Relaxed structures: Re on Si(001)

The contact is strained to fit the semiconductor's face, in one or more orientations, and the learned potential PET-MAD chose the terminations. DFT then relaxed each cell, with the semiconductor's middle held.

A periodic cell with two interfaces (Re44Si49), relaxed in r2SCAN:
93
Lattice="3.8464 3.8464 0 -7.6929 3.8464 0 -0.7524 2.4774 35.8587" pbc="T T T"
Si 0 1.923 0.68
Si -3.846 5.77 0.68
Si 0 5.77 0.68
Si -1.923 1.923 2.04
Si -5.77 5.77 2.04
Si -1.923 5.77 2.04
Si -5.77 3.846 3.4
Si -1.923 3.846 3.4
Si 1.923 3.846 3.4
Si -3.846 3.846 4.76
Si 0 3.846 4.76
Si -3.846 7.693 4.76
Si 0.059 1.928 6.07
Si -3.83 5.743 6.157
Si 0.031 5.768 6.151
Si -1.838 2.577 7.243
Si -5.798 5.545 7.473
Si -2.015 4.995 7.568
Re -0.007 5.906 8.685
Si -5.695 3.685 9.049
Si -1.194 1.293 9.198
Si -3.341 5.065 9.623
Si -5.869 6.503 9.611
Si -0.797 3.953 9.746
Re -3.764 7.224 10.776
Re 1.239 4.674 11.062
Re -1.285 5.978 11.141
Re -0.118 2.183 11.226
Re -2.729 3.42 11.277
Re -5.239 4.778 11.289
Re -0.635 4.188 12.975
Re -3.221 5.531 12.974
Re -5.695 6.803 12.953
Re -7.078 4.395 13.295
Re -1.919 1.865 13.364
Re -4.496 3.141 13.393
Re 0.152 2.574 15.046
Re -2.408 3.915 15.081
Re -4.998 5.185 15.055
Re 2.584 4.013 15.383
Re 0.033 5.298 15.378
Re -2.571 6.589 15.387
Re -1.734 2.218 17.081
Re -4.322 3.476 17.069
Re -6.86 4.779 17.09
Re 0.767 3.689 17.457
Re -1.771 4.99 17.475
Re -4.359 6.241 17.469
Re 0.316 5.731 19.163
Re -2.27 7.013 19.172
Re -4.839 8.286 19.152
Re -1.116 3.301 19.499
Re -3.668 4.565 19.47
Re -6.256 5.871 19.494
Re 0.977 4.054 21.21
Re -1.589 5.323 21.206
Re -4.153 6.6 21.182
Re -0.435 1.672 21.57
Re -2.921 2.943 21.61
Re -5.457 4.225 21.568
Re -5.968 6.281 23.243
Re -0.828 3.728 23.287
Re -3.397 5.026 23.279
Re -3.529 7.634 23.461
Re 1.604 5.055 23.614
Re -1.035 6.355 23.61
Si -2.762 3.242 24.825
Si -5.251 4.62 24.941
Si -7.855 5.82 24.865
Si -5.042 7.146 25.414
Si -0.668 4.788 25.526
Re -2.73 6.415 25.825
Si -3.002 8.612 26.792
Si -2.679 4.259 26.923
Si 1.162 4.38 26.964
Si -2.675 6.394 28.299
Si 1.211 6.286 28.386
Si -6.546 6.369 28.446
Si -4.563 6.327 29.714
Si -0.769 6.321 29.697
Si -0.761 2.48 29.783
Si -4.599 4.401 31.099
Si -0.752 4.401 31.099
Si -4.599 8.247 31.099
Si -2.676 4.401 32.459
Si 1.171 4.401 32.459
Si -2.676 8.247 32.459
Si -6.522 6.324 33.819
Si -2.676 6.324 33.819
Si 1.171 6.324 33.819
Si -0.752 2.477 35.179
Si -4.599 6.324 35.179
Si -0.752 6.324 35.179
